Relaxed point defects in AgInTeS (I212121)

Each is one defect in a periodic cell, named by the atoms that it adds and removes. Nearby atoms may have rearranged, and its site needn't be the most stable one. Unless it was free, the lattice is the bulk crystal's, which may come from another functional.

One interstitial In atom (Ag12In13S12Te12, charge +1), loosely relaxed in r2SCAN+rVV10:
49
Lattice="-3.0086 -9.4774 -5.9744 3.0086 -9.4774 5.9744 -12.0342 0 0" pbc="T T T"
Ag -2.968 -7.821 -4.897
Ag -8.675 -7.831 -4.84
In -5.935 -11.102 -4.566
In -12.117 -10.94 -4.483
Te -10.359 -9.377 -3.054
Te -4.345 -9.443 -3.049
Te -1.651 -6.298 -2.99
Te -1.671 -12.536 -2.873
Te -7.645 -6.224 -2.825
Te -7.557 -12.299 -2.613
Ag -2.492 -3.98 -1.876
In -12.106 -14.277 -1.439
In -6.074 -14.34 -1.442
In -6.166 -8.123 -1.448
In -12.084 -7.945 -1.421
Ag -9.376 -4.662 -1.113
Ag -3.312 -11.037 -1.03
Ag -9.454 -10.907 -0.938
S -4.372 -6.981 -0.159
S -1.57 -15.762 -0.076
S -1.433 -9.514 -0.066
S -10.522 -12.975 0.01
S -4.506 -13 -0.01
S -10.531 -6.58 -0.002
In -4.547 -4.432 0.009
S -1.291 -2.976 0.032
S -7.766 -2.934 -0.039
S -4.521 -0.296 -0.001
S -10.545 -0.082 -0.003
S -7.441 -15.781 0.055
S -7.566 -9.481 0.091
Ag -5.692 -11.048 1.013
Ag 0.426 -10.938 0.991
Ag 0.337 -4.673 1.117
In -8.922 -14.301 1.431
In -2.948 -14.339 1.427
In -2.856 -8.123 1.437
In -8.987 -7.929 1.435
Ag -6.557 -3.91 1.887
Te -1.483 -12.326 2.652
Te -1.377 -6.24 2.825
Te -7.351 -12.531 2.863
Te -4.707 -9.413 3.025
Te -7.347 -6.275 2.953
Te 1.337 -9.368 3.072
In -8.963 -10.971 4.49
In -3.119 -11.071 4.556
Ag -6.096 -7.813 4.905
Ag -0.36 -7.828 4.859

One interstitial In atom (Ag12In13S12Te12, charge +2, atomic moments summing to 0.7 μB), loosely relaxed in r2SCAN+rVV10:
49
Lattice="-3.0086 -9.4774 -5.9744 3.0086 -9.4774 5.9744 -12.0342 0 0" pbc="T T T"
Ag -2.979 -7.818 -4.924
Ag -8.705 -7.797 -4.81
In -5.917 -11.005 -4.566
In -12.108 -10.936 -4.485
Te -10.348 -9.39 -3.051
Te -4.334 -9.4 -3.003
Te -1.613 -6.337 -3.009
Te -1.665 -12.513 -2.869
Te -7.591 -12.438 -2.81
Te -7.678 -6.179 -2.812
Ag -2.394 -4.097 -1.738
In -6.19 -8.066 -1.46
In -12.119 -14.274 -1.445
In -6.036 -14.324 -1.43
In -12.088 -7.997 -1.397
Ag -9.454 -4.674 -1.111
Ag -9.114 -17.289 -1.035
Ag -9.418 -11 -1.009
Ag -3.282 -11.009 -1.014
S -4.314 -6.922 -0.214
S -1.576 -15.734 -0.056
S -7.793 -2.908 -0.117
S -7.435 -15.761 0.028
S -10.518 -12.987 0.009
S -4.509 -12.95 0.001
S -7.571 -9.506 0.02
S -1.44 -9.532 0.016
S -10.535 -6.614 0.002
In -4.546 -4.437 0.006
S -4.525 -0.231 0.003
S -10.552 -0.083 0.003
S -1.278 -2.955 0.104
Ag -5.727 -11.015 1.012
Ag 0.392 -11.023 1.033
Ag 0.416 -4.667 1.11
In -8.897 -14.297 1.43
In -2.977 -14.325 1.431
In -8.994 -7.984 1.418
In -2.835 -8.055 1.472
Ag -6.66 -4.027 1.733
Te -1.456 -12.442 2.85
Te -1.332 -6.185 2.826
Te -7.354 -12.513 2.866
Te -4.721 -9.365 2.986
Te -7.379 -6.317 2.961
Te 1.317 -9.394 3.068
In -8.972 -10.971 4.495
In -3.145 -10.969 4.558
Ag -0.326 -7.8 4.833

S in place of one Ag atom (Ag11In12S13Te12, charge +1), loosely relaxed in r2SCAN+rVV10:
48
Lattice="-3.0086 -9.4774 -5.9744 3.0086 -9.4774 5.9744 -12.0342 0 0" pbc="T T T"
In -11.936 -11.208 -4.638
In -5.872 -11.105 -4.486
Te -10.394 -9.409 -3.167
Te -1.885 -6.209 -3.176
Te -1.675 -12.528 -2.953
Te -4.274 -9.392 -3.016
Te -7.641 -12.557 -2.914
Te -7.684 -6.35 -2.818
In -11.936 -14.111 -1.604
In -12.211 -8.118 -1.551
In -6.099 -14.289 -1.409
In -6.019 -8.049 -1.361
Ag -9.214 -10.909 -1.168
Ag -3.23 -17.267 -1.005
Ag -3.377 -11.065 -1.036
Ag -9.274 -4.739 -1.028
Ag -3.411 -4.569 -0.867
S -10.697 -6.648 -0.118
S -7.559 -15.762 -0.002
S -1.432 -15.522 0.018
S -10.508 -12.79 -0.046
S -1.559 -9.485 -0.008
S -4.425 -6.639 0.023
S -7.435 -3.198 -0.028
S -1.49 -3.119 -0.007
S -10.468 -0.325 0.022
S -4.536 -12.958 0.072
S -7.529 -9.445 0.07
S -4.455 -0.262 0.063
S 0.218 -16.631 0.7
Ag -5.734 -17.282 1.045
Ag 0.285 -4.682 1.048
Ag 0.245 -10.927 1.097
Ag -5.689 -4.741 1.118
Ag -5.829 -11.053 1.178
In -8.974 -14.2 1.345
In -9.084 -7.949 1.365
In -2.893 -7.983 1.512
In -3.072 -14.186 1.672
Te -7.375 -6.3 2.825
Te -1.286 -12.547 2.95
Te -7.4 -12.637 2.966
Te -1.302 -6.22 2.977
Te -4.622 -9.45 3.096
Te 1.348 -9.386 3.122
In -9.037 -11.081 4.584
In -3.001 -11.101 4.602
Ag -6.247 -7.881 4.862

S in place of one Ag atom (Ag11In12S13Te12, charge +2, atomic moments summing to 0.7 μB), loosely relaxed in r2SCAN+rVV10:
48
Lattice="-3.0086 -9.4774 -5.9744 3.0086 -9.4774 5.9744 -12.0342 0 0" pbc="T T T"
In -11.974 -11.182 -4.636
In -5.847 -11.092 -4.521
Te -10.438 -9.401 -3.156
Te -1.811 -6.113 -3.113
Te -1.705 -12.596 -3.005
Te -7.608 -12.549 -2.954
Te -4.159 -9.494 -2.963
Te -7.626 -6.451 -2.844
In -11.91 -14.08 -1.607
In -12.197 -8.061 -1.535
In -6.075 -14.279 -1.448
In -5.926 -8.082 -1.344
Ag -9.148 -10.905 -1.223
Ag -9.143 -4.794 -1.098
Ag -3.134 -17.289 -1.039
Ag -3.194 -11.184 -1.002
Ag -3.323 -4.655 -1.003
S -7.587 -15.76 -0.093
S -10.512 -12.721 -0.069
S -10.632 -6.618 -0.134
S -1.452 -15.426 0.047
S -7.507 -9.438 0.048
S -1.568 -9.434 -0.005
S -7.457 -3.178 -0.004
S -1.498 -3.123 -0.044
S -4.589 -12.91 0.093
S -4.431 -6.615 0.054
S -10.559 -0.312 0.072
S -4.434 -0.191 0.098
S -0.033 -16.653 0.942
Ag -5.861 -17.266 1.038
Ag 0.188 -4.749 0.991
Ag 0.158 -10.948 1.114
Ag -5.736 -4.738 1.122
In -8.953 -14.171 1.239
Ag -5.878 -11.034 1.201
In -9.06 -7.95 1.36
In -2.912 -7.964 1.546
In -3.129 -14.139 1.695
Te -7.353 -6.317 2.869
Te -7.381 -12.695 2.962
Te -1.345 -12.499 2.981
Te -1.271 -6.242 2.982
Te -4.652 -9.447 3.119
Te 1.368 -9.409 3.087
In -9.024 -11.108 4.552
In -3.002 -11.049 4.679
Ag -6.348 -7.957 4.871

S in place of one In atom (Ag12In11S13Te12, charge +1), relaxed in r2SCAN+rVV10:
48
Lattice="-3.0086 -9.4774 -5.9744 3.0086 -9.4774 5.9744 -12.0342 0 0" pbc="T T T"
Ag -2.794 -7.805 -4.864
Ag -8.821 -7.867 -4.796
In -12.063 -11.073 -4.54
In -5.894 -11.063 -4.514
Te -10.452 -9.429 -2.999
Te -4.303 -9.377 -2.964
Te -1.715 -12.602 -2.903
Te -7.624 -12.542 -2.921
Te -7.664 -6.249 -2.87
Te -1.651 -6.241 -2.843
In -6.088 -14.313 -1.464
In -12.121 -14.323 -1.444
In -6.034 -7.903 -1.353
In -12.128 -7.978 -1.327
Ag -9.244 -11.015 -1.085
Ag -9.302 -4.682 -1.117
Ag -3.116 -10.948 -0.968
Ag -3.35 -4.731 -0.995
S -10.452 -13.018 -0.066
S -4.5 -12.932 -0.062
S -7.617 -2.93 -0.138
S -10.521 -0.183 -0.052
S -7.49 -15.796 -0.002
S -1.561 -15.769 -0.016
S -7.512 -9.425 -0.001
S -10.532 -6.561 0.016
S -1.51 -3.064 -0.031
S -4.494 -0.209 0.045
S -1.358 -9.534 0.235
S -4.67 -6.448 0.233
Ag -5.967 -4.418 1.024
Ag 0.456 -11.168 1.11
Ag -5.714 -10.989 1.056
Ag 0.156 -4.693 1.095
S -2.994 -7.984 1.202
In -2.981 -14.273 1.436
In -8.957 -7.949 1.417
In -8.932 -14.326 1.456
Te -1.471 -6.402 2.737
Te -1.326 -12.597 2.928
Te -7.343 -12.533 2.869
Te -4.508 -9.241 2.856
Te -7.372 -6.2 2.861
Te 1.356 -9.396 3.042
In -9.064 -11.088 4.514
In -2.975 -11.021 4.508
Ag -6.242 -7.82 4.82
Ag -0.308 -7.8 4.819

Te in place of one Ag atom (Ag11In12S12Te13, charge +3), relaxed in r2SCAN+rVV10:
48
Lattice="-3.0086 -9.4774 -5.9744 3.0086 -9.4774 5.9744 -12.0342 0 0" pbc="T T T"
In -5.975 -11.183 -4.662
In -11.75 -11.279 -4.38
Te -4.329 -9.498 -3.09
Te -10.335 -9.301 -3.094
Te -1.783 -6.332 -3.101
Te -1.681 -12.564 -2.929
Te -7.651 -12.481 -2.882
Te -7.687 -6.228 -2.927
In -6.059 -7.886 -1.458
In -6.092 -14.259 -1.434
In -12.043 -14.127 -1.427
In -12.121 -8.031 -1.412
Ag -9.279 -10.895 -1.085
Ag -3.37 -4.692 -1.087
Ag -3.265 -17.226 -1.018
Ag -3.147 -11.014 -0.999
Ag -9.252 -4.728 -1.032
S -7.579 -15.771 -0.064
S -1.51 -3.209 -0.072
S -1.583 -15.506 0.019
S -10.534 -12.765 0.033
S -4.581 -12.804 -0.001
S -7.506 -9.36 -0.029
S -10.593 -6.596 -0.016
S -4.477 -6.604 0.01
S -7.445 -3.217 0.025
S -10.377 -0.545 0.008
S -4.497 -0.223 0.012
S -1.543 -9.402 0.075
Te 0.223 -17.419 0.64
Ag -5.736 -17.222 1.002
Ag -5.887 -10.954 1.098
Ag 0.246 -4.689 1.077
Ag 0.257 -10.861 1.17
Ag -5.628 -4.697 1.154
In -8.959 -14.228 1.318
In -8.947 -7.889 1.398
In -3.064 -14.073 1.535
In -2.969 -7.927 1.547
Te -7.344 -12.661 2.91
Te -1.327 -12.474 2.945
Te -1.335 -6.206 2.947
Te -7.322 -6.214 2.98
Te -4.714 -9.439 3.119
Te 1.426 -9.283 3.165
In -9.123 -11.233 4.444
In -3.062 -11.099 4.625
Ag -6.365 -7.97 4.868

Te in place of one Ag atom (Ag11In12S12Te13, charge +1), loosely relaxed in r2SCAN+rVV10:
48
Lattice="-3.0086 -9.4774 -5.9744 3.0086 -9.4774 5.9744 -12.0342 0 0" pbc="T T T"
Ag -8.679 -7.771 -4.89
In -11.834 -11.27 -4.489
In -5.949 -11.123 -4.459
Te -1.823 -6.45 -3.193
Te -10.348 -9.377 -3.119
Te -7.694 -12.6 -2.883
Te -1.733 -12.436 -2.913
Te -4.397 -9.414 -2.927
Te -7.67 -6.239 -2.827
In -12.096 -14.116 -1.514
In -12.172 -8.11 -1.478
In -6.02 -14.224 -1.406
In -6.145 -8.01 -1.326
Ag -9.264 -10.948 -1.115
Ag -3.376 -17.234 -0.954
Ag -9.313 -4.728 -1.001
Ag -3.363 -4.644 -0.997
Ag -3.371 -10.985 -0.933
S -10.18 -0.565 -0.263
S -10.67 -6.656 -0.065
S -7.443 -3.18 -0.054
S -7.456 -15.712 0.007
S -1.551 -15.538 -0.041
S -10.551 -12.827 -0.005
S -4.43 -6.654 -0.024
S -4.545 -12.887 0.133
S -7.582 -9.455 0.124
S -1.521 -9.477 0.067
S -1.529 -3.178 0.06
S -4.499 -0.278 0.072
Te -11.539 -17.338 0.352
Ag -5.582 -4.673 0.987
Ag 0.349 -4.672 1.097
Ag -5.806 -10.985 1.246
Ag 0.315 -10.901 1.188
In -9.007 -14.276 1.34
In -9.089 -7.962 1.438
In -2.917 -7.954 1.516
In -2.968 -14.198 1.571
Te -7.51 -6.016 2.619
Te -7.417 -12.677 2.929
Te -1.303 -6.205 2.943
Te -1.293 -12.507 2.962
Te -4.698 -9.324 3.143
Te 1.367 -9.353 3.263
In -9.108 -11.249 4.569
In -3.061 -11.056 4.567
Ag -6.244 -7.359 4.632

Te in place of one Ag atom (Ag11In12S12Te13, charge +2, atomic moments summing to 0.7 μB), loosely relaxed in r2SCAN+rVV10:
48
Lattice="-3.0086 -9.4774 -5.9744 3.0086 -9.4774 5.9744 -12.0342 0 0" pbc="T T T"
In -5.956 -11.169 -4.561
In -11.794 -11.241 -4.458
Te -10.337 -9.327 -3.11
Te -1.787 -6.352 -3.119
Te -4.372 -9.482 -3.001
Te -7.682 -12.553 -2.901
Te -1.693 -12.491 -2.933
Te -7.669 -6.228 -2.866
In -12.054 -14.114 -1.492
In -6.082 -14.258 -1.428
In -12.142 -8.071 -1.445
In -6.093 -7.963 -1.407
Ag -9.28 -10.936 -1.116
Ag -3.364 -17.232 -0.984
Ag -3.262 -11.01 -0.962
Ag -9.303 -4.73 -1.011
Ag -3.392 -4.676 -1.035
S -10.306 -0.494 -0.105
S -7.525 -15.751 -0.011
S -1.588 -15.501 -0.038
S -10.545 -12.796 0.018
S -7.548 -9.416 0.028
S -10.636 -6.627 -0.028
S -4.457 -6.647 -0.003
S -7.454 -3.206 -0.009
S -1.522 -3.197 -0.025
S -4.586 -12.858 0.055
S -1.521 -9.451 0.061
S -4.502 -0.262 0.05
Te -11.702 -17.28 0.525
Ag -5.67 -17.224 1.046
Ag -5.852 -10.967 1.142
Ag -5.63 -4.712 1.061
Ag 0.302 -4.662 1.077
Ag 0.301 -10.869 1.19
In -8.967 -14.227 1.339
In -9.007 -7.926 1.408
In -2.918 -7.943 1.517
In -3.028 -14.122 1.553
Te -7.391 -6.161 2.84
Te -7.372 -12.648 2.931
Te -1.32 -6.196 2.941
Te -1.306 -12.494 2.951
Te -4.658 -9.408 3.101
Te 1.4 -9.298 3.217
In -9.115 -11.215 4.516
In -3.054 -11.096 4.603
Ag -6.266 -7.78 4.799

Te in place of one In atom (Ag12In11S12Te13, charge +1), loosely relaxed in r2SCAN+rVV10:
48
Lattice="-3.0086 -9.4774 -5.9744 3.0086 -9.4774 5.9744 -12.0342 0 0" pbc="T T T"
Ag -8.742 -7.86 -4.919
Ag -2.782 -7.788 -4.879
In -12.031 -11.084 -4.526
In -5.889 -11.092 -4.504
Te -10.339 -9.441 -3.089
Te -4.343 -9.34 -2.981
Te -1.694 -12.588 -2.903
Te -7.629 -12.501 -2.875
Te -7.74 -6.202 -2.947
Te -1.621 -6.278 -2.833
In -12.133 -14.308 -1.425
In -6.1 -14.276 -1.432
In -12.017 -8.027 -1.419
In -6.155 -7.882 -1.45
Ag -9.352 -4.681 -1.094
Ag -3.291 -4.689 -1.076
Ag -9.336 -17.289 -1.028
Ag -9.285 -10.985 -1.036
Ag -3.137 -10.91 -1.026
S -10.416 -13.053 -0.068
S -4.495 -12.886 -0.064
S -7.637 -2.983 -0.12
S -7.492 -15.798 -0.006
S -1.557 -15.75 0.012
S -7.511 -9.414 0.003
S -10.523 -6.597 0.016
S -1.503 -3.099 -0.005
S -4.467 -0.272 0.017
S -10.56 -0.229 0.008
S -1.181 -9.659 0.089
S -4.828 -6.316 0.08
Ag -11.439 -11.179 1.13
Ag -5.724 -10.977 1.07
Te -3.043 -7.98 1.058
Ag 0.223 -4.696 1.077
Ag -6.034 -4.397 1.177
In -2.986 -14.239 1.432
In -8.956 -7.958 1.44
In -8.915 -14.344 1.474
Te -1.412 -6.316 2.831
Te -1.327 -12.558 2.882
Te -7.368 -12.531 2.883
Te -7.383 -6.232 2.922
Te -4.644 -9.322 3.04
Te 1.356 -9.385 3.077
In -9.086 -11.102 4.536
In -2.994 -11.086 4.531
Ag -0.29 -7.801 4.893

Ag in place of one S atom (Ag13In12S11Te12, charge +1), loosely relaxed in r2SCAN+rVV10:
48
Lattice="-3.0086 -9.4774 -5.9744 3.0086 -9.4774 5.9744 -12.0342 0 0" pbc="T T T"
Ag -3.066 -7.916 -4.879
Ag -9.057 -8.074 -4.748
In -12.121 -11.067 -4.508
In -6.076 -11.082 -4.485
Te -1.586 -6.331 -3.112
Te -4.377 -9.515 -2.969
Te -7.697 -6.398 -2.97
Te -7.691 -12.763 -2.924
Te -1.52 -12.78 -2.89
Te -10.402 -9.625 -2.84
In -11.938 -7.788 -1.454
In -5.963 -14.33 -1.396
In -5.986 -7.896 -1.394
Ag -3.059 -11.218 -1.196
In -11.784 -14.028 -1.058
Ag -8.718 -11.023 -1.086
Ag -2.79 -4.845 -1.096
Ag -8.876 -4.746 -1.011
S -1.781 -9.018 -0.269
S -1.491 -15.714 -0.144
S -7.487 -15.736 0.021
S -4.518 -12.887 0.045
S -10.496 -6.415 0.049
S -4.602 -6.298 -0.017
S -1.521 -3.003 0.04
S -7.522 -2.924 0.024
S -10.599 -0.207 -0.014
S -4.457 -0.177 -0.044
S -7.42 -9.26 0.144
Ag -10.782 -12.084 0.708
Ag -0.011 -4.677 1.132
In -9.019 -14.172 1.237
Ag -5.995 -11.154 1.209
Ag -1.27 -10.821 1.228
Ag -6.254 -4.761 1.197
In -3.023 -14.436 1.348
In -3.125 -7.712 1.413
In -9.05 -7.878 1.493
Te -10.679 -9.863 2.608
Te -7.359 -12.783 3.017
Te -1.366 -12.823 2.958
Te -4.622 -9.478 2.963
Te -1.289 -6.372 2.978
Te -7.452 -6.335 3.147
In -9.022 -11.154 4.517
In -2.967 -11.07 4.518
Ag 0.154 -8.14 4.606
Ag -6.02 -7.986 4.883

Ag in place of one S atom (Ag13In12S11Te12, charge -3), loosely relaxed in r2SCAN+rVV10:
48
Lattice="-3.0086 -9.4774 -5.9744 3.0086 -9.4774 5.9744 -12.0342 0 0" pbc="T T T"
Ag -8.455 -7.827 -4.889
Ag -2.804 -7.821 -4.817
In -11.971 -11.164 -4.629
In -6.032 -11.228 -4.437
Te -10.384 -9.281 -3.368
Te -1.55 -12.728 -3.06
Te -4.379 -9.451 -3.043
Te -13.506 -6.292 -2.952
Te -7.674 -6.196 -2.805
Te -7.796 -12.448 -2.615
In -12.087 -8.145 -1.455
In -6.071 -14.308 -1.442
In -5.945 -7.832 -1.384
Ag -3.165 -4.626 -1.423
Ag -3.136 -11.211 -1.282
In -12.113 -14.329 -1.032
Ag -9.476 -10.289 -0.945
Ag -9.363 -4.707 -0.875
S -7.267 -15.969 -0.072
S -4.509 -12.933 -0.003
Ag -10.551 -12.496 -0.003
S -7.285 -9.388 0.014
S -1.733 -9.384 -0.024
S -10.532 -6.776 0.001
S -4.511 -6.295 -0.002
S -7.438 -3.157 -0.04
S -1.585 -3.151 0.025
S -4.513 -0.44 -0.002
S -10.53 -0.23 0.004
S -1.766 -15.985 0.066
Ag -11.557 -10.255 0.917
Ag 0.334 -4.691 0.873
In -8.945 -14.297 1.028
Ag -5.873 -11.203 1.274
In -2.953 -14.315 1.435
In -8.963 -8.146 1.441
In -3.07 -7.829 1.377
Ag -5.864 -4.619 1.411
Te -1.223 -12.456 2.595
Te -1.342 -6.192 2.801
Te -7.537 -6.305 2.948
Te -4.625 -9.451 3.04
Te -7.452 -12.726 3.057
Te 1.363 -9.278 3.356
In -2.978 -11.24 4.427
In -9.077 -11.163 4.62
Ag -6.21 -7.841 4.82
Ag -0.578 -7.841 4.872

Ag in place of one S atom (Ag13In12S11Te12, charge -2, atomic moments summing to 0.6 μB), loosely relaxed in r2SCAN+rVV10:
48
Lattice="-3.0086 -9.4774 -5.9744 3.0086 -9.4774 5.9744 -12.0342 0 0" pbc="T T T"
Ag -2.79 -7.891 -4.868
In -11.94 -11.195 -4.601
In -6.038 -11.217 -4.426
Te -10.379 -9.263 -3.367
Te -4.372 -9.459 -3.049
Te -13.508 -12.735 -2.929
Te -1.586 -6.365 -2.894
Te -7.632 -6.189 -2.889
Te -7.843 -12.441 -2.65
In -6.124 -14.268 -1.409
In -12.062 -8.138 -1.426
In -5.941 -7.82 -1.41
Ag -3.165 -4.576 -1.339
In -11.929 -14.445 -1.16
Ag -3.135 -11.172 -1.244
Ag -3.533 -17.293 -1.034
Ag -9.478 -10.292 -0.954
Ag -9.377 -4.708 -1.014
S -7.484 -3.168 -0.103
S -7.407 -15.882 -0.032
S -1.637 -15.904 0.023
S -4.508 -12.918 -0.004
Ag -10.575 -12.495 -0.006
S -7.289 -9.372 -0.014
S -1.711 -9.366 0.003
S -10.529 -6.716 0.001
S -4.509 -6.307 -0.004
S -4.518 -0.422 0.005
S -10.527 -0.318 0.005
S -1.537 -3.169 0.089
Ag -11.535 -10.237 0.943
Ag -5.521 -17.277 1.027
Ag 0.352 -4.699 1.012
In -9.13 -14.389 1.144
Ag -5.869 -11.168 1.241
Ag -5.871 -4.576 1.326
In -2.893 -14.268 1.401
In -8.997 -8.166 1.403
In -3.071 -7.82 1.397
Te -1.164 -12.441 2.624
Te -7.53 -12.728 2.928
Te -7.432 -6.393 2.87
Te -1.385 -6.191 2.882
Te -4.632 -9.454 3.046
Te 1.368 -9.254 3.381
In -2.968 -11.225 4.415
In -9.102 -11.195 4.599
Ag -6.235 -7.904 4.865

Ag in place of one Te atom (Ag13In12S12Te11, charge +1), relaxed in r2SCAN+rVV10:
48
Lattice="-3.0086 -9.4774 -5.9744 3.0086 -9.4774 5.9744 -12.0342 0 0" pbc="T T T"
In -5.964 -11.074 -4.564
In -11.752 -10.877 -4.341
Te -4.374 -9.385 -3.064
Te -7.789 -12.488 -2.997
Te -1.54 -12.503 -2.962
Ag -9.777 -9.429 -3.045
Te -1.481 -6.382 -2.885
Te -7.842 -6.336 -2.895
In -11.821 -8.19 -1.61
In -6.156 -14.193 -1.492
In -12.118 -14.267 -1.39
In -6.074 -7.932 -1.441
Ag -3.241 -11.064 -1.155
Ag -3.126 -4.776 -1.17
Ag -9.099 -11.159 -0.852
Ag -9.303 -4.668 -0.947
S -1.444 -9.445 -0.132
S -7.573 -15.684 -0.048
S -1.587 -15.748 -0.014
S -4.59 -12.865 -0.028
S -7.618 -9.363 -0.023
S -10.586 -6.641 -0.007
S -4.532 -6.545 -0.018
S -1.522 -3.086 -0.005
S -7.564 -3.003 0.035
S -4.636 -0.256 0.031
S -10.597 -12.878 0.095
S -10.442 -0.207 0.127
Ag -5.75 -17.184 0.863
Ag -5.904 -4.699 1.017
Ag 0.213 -17.243 1.077
Ag -5.882 -10.958 1.074
Ag 0.296 -4.62 1.054
Ag 0.073 -10.986 1.192
In -2.859 -7.929 1.31
In -3.106 -14.324 1.393
In -8.963 -14.23 1.48
In -9.053 -7.927 1.504
Te -1.429 -12.702 2.918
Te -7.395 -6.241 2.937
Te -1.383 -6.148 2.861
Te -7.343 -12.543 2.979
Te -4.597 -9.363 2.956
Te 1.336 -9.446 3.145
In -3.11 -11.134 4.473
In -8.998 -11.061 4.656
Ag -6.244 -7.89 4.837
Ag -0.371 -7.842 4.835

Ag in place of one Te atom (Ag13In12S12Te11, charge +3), relaxed in r2SCAN+rVV10:
48
Lattice="-3.0086 -9.4774 -5.9744 3.0086 -9.4774 5.9744 -12.0342 0 0" pbc="T T T"
Ag -3.037 -8.016 -5.032
In -5.828 -11.211 -4.565
Ag -9.154 -10.547 -4.07
Te -13.603 -6.483 -3.152
Te -7.635 -12.742 -3.074
Te -4.412 -9.424 -3.012
Te -7.807 -6.266 -2.85
Te -1.557 -12.269 -2.609
In -12.059 -14.253 -1.361
In -6.128 -7.941 -1.413
In -6.008 -14.252 -1.317
Ag -2.981 -4.872 -1.261
Ag -3.307 -17.222 -1.075
Ag -8.828 -11.213 -1.136
In -12.323 -7.499 -0.998
Ag -9.14 -4.469 -1.019
Ag -3.404 -10.794 -0.845
S -10.613 -0.269 -0.156
S -4.459 -6.593 -0.101
S -1.426 -3.176 -0.068
S -7.478 -15.759 0.022
S -1.544 -15.698 0.028
S -10.433 -12.845 -0.016
S -7.648 -9.366 -0.001
S -4.517 -0.276 0.04
S -4.5 -12.845 0.077
S -1.496 -9.323 0.108
S -10.462 -6.378 0.098
S -7.293 -2.928 0.169
In -9.551 -2.217 0.895
Ag -5.592 -17.214 0.96
Ag -5.867 -10.927 1.022
Ag -5.908 -4.944 1.026
Ag 0.173 -11.092 1.072
Ag 0.42 -4.383 1.308
In -8.909 -14.245 1.435
In -3.025 -14.308 1.513
In -9.065 -7.955 1.533
In -3.019 -7.856 1.522
Te -1.304 -12.677 2.928
Te -7.355 -12.517 2.931
Te -1.333 -6.119 2.893
Te -4.719 -9.391 3.047
Te 1.143 -9.379 3.035
Te -7.423 -6.286 2.972
In -9.217 -11.08 4.386
In -2.996 -11.067 4.372
Ag -6.191 -7.831 4.921

Ag in place of one Te atom (Ag13In12S12Te11, charge -1), loosely relaxed in r2SCAN+rVV10:
48
Lattice="-3.0086 -9.4774 -5.9744 3.0086 -9.4774 5.9744 -12.0342 0 0" pbc="T T T"
Ag -2.771 -7.76 -4.879
In -5.986 -11.125 -4.581
In -11.418 -10.69 -4.647
Ag -9.775 -9.122 -3.168
Te -4.37 -9.422 -3.078
Te -13.338 -12.294 -2.984
Te -7.91 -6.578 -3.023
Te -7.866 -12.308 -2.887
Te -13.32 -6.651 -2.805
In -6.232 -14.116 -1.487
In -12.116 -14.207 -1.429
In -6.081 -7.996 -1.408
Ag -2.954 -4.958 -1.271
Ag -3.144 -11.091 -1.184
In -11.608 -8.46 -1.205
Ag -9.308 -4.788 -1.067
Ag -9.792 -10.604 -0.836
S -7.508 -3.181 -0.151
S -1.54 -15.782 -0.079
S -7.544 -15.718 -0.076
S -10.472 -12.947 0.029
S -4.558 -12.879 -0.037
S -7.532 -9.429 0.043
S -4.584 -6.51 -0.017
S -1.534 -3.151 -0.015
S -1.597 -9.449 0.087
S -10.567 -0.309 0.106
S -10.577 -6.525 0.208
Ag -5.731 -17.377 0.55
Ag 0.102 -11.132 1.154
Ag -5.8 -11 1.172
Ag -5.835 -4.601 1.151
Ag 0.386 -4.441 1.209
In -3.158 -14.463 1.332
In -2.996 -7.891 1.398
In -8.991 -14.355 1.511
In -8.927 -7.89 1.482
Te -1.389 -12.912 2.833
Te -1.464 -6.057 2.844
Te -7.389 -12.606 2.959
Te 1.383 -9.474 2.998
Te -7.328 -6.241 3.001
Te -4.61 -9.409 3.107
In -3.015 -11.294 4.391
In -9.064 -11.102 4.61
Ag -0.265 -7.806 4.63
Ag -6.342 -7.944 4.932
S -1.409 -9.846 5.734

Ag in place of one In atom (Ag13In11S12Te12, charge -2), loosely relaxed in r2SCAN+rVV10:
48
Lattice="-3.0086 -9.4774 -5.9744 3.0086 -9.4774 5.9744 -12.0342 0 0" pbc="T T T"
Ag -2.76 -7.8 -4.826
In -11.969 -11.105 -4.533
In -5.97 -11.12 -4.532
Te -10.345 -9.361 -3.13
Te -4.409 -9.378 -3.041
Te -7.694 -6.222 -2.978
Te -7.666 -12.568 -2.883
Te -1.65 -12.559 -2.915
Te -1.621 -6.222 -2.849
In -5.997 -14.298 -1.47
In -12.1 -14.272 -1.427
In -12.102 -8.03 -1.409
In -6.069 -7.833 -1.391
Ag -3.315 -17.269 -1.056
Ag -9.282 -10.959 -1.106
Ag -3.241 -10.944 -1.057
Ag -9.309 -4.677 -1.113
Ag -3.386 -4.67 -1.066
S -7.525 -15.734 -0.025
S -1.5 -15.723 0.027
S -10.475 -12.937 -0.023
S -4.537 -12.842 0.016
S -1.393 -9.528 -0.034
S -7.53 -9.385 -0.012
S -10.535 -6.59 -0.011
S -4.549 -6.567 0.045
S -7.555 -3.125 0.008
S -1.521 -3.125 0.003
S -4.499 -0.321 -0.032
S -10.584 -0.272 0.063
Ag -5.71 -17.299 0.969
Ag 0.35 -11.006 1.022
Ag -5.705 -10.882 1.138
Ag -5.767 -4.65 1.05
Ag 0.182 -4.731 1.164
Ag -2.88 -8.014 1.302
In -8.939 -14.303 1.448
In -2.952 -14.203 1.416
In -8.979 -7.943 1.437
Te -7.382 -12.518 2.892
Te -1.354 -12.51 2.905
Te -1.392 -6.301 2.898
Te -7.373 -6.244 2.934
Te 1.348 -9.395 3.086
Te -4.609 -9.314 3.086
In -3.159 -11.087 4.503
In -9.099 -11.115 4.565
Ag -6.26 -7.909 4.885
